Relaxed structures from a DFT study of the gas-phase ligand exchange MoOF4 + BH3 → MoH(O)F3 + BH2F

They can include metastable forms and fragments. Learned potentials proposed many of the starting structures.

The products' complex (1 B, 4 F, 3 H, 1 Mo and 1 O atoms, singlet), relaxed in ωB97X-D3(BJ):
10
pbc="F F F"
Mo 0.286 -1.043 0.26
F -0.974 0.779 0.75
F -1.127 -1.301 -0.872
F 1.494 -0.058 1.218
F -0.516 -1.797 1.719
O 1.325 -2.12 -0.403
B -0.366 1.423 -0.386
H -1.087 1.511 -1.337
H 0.457 2.243 -0.096
H 0.508 0.365 -0.853
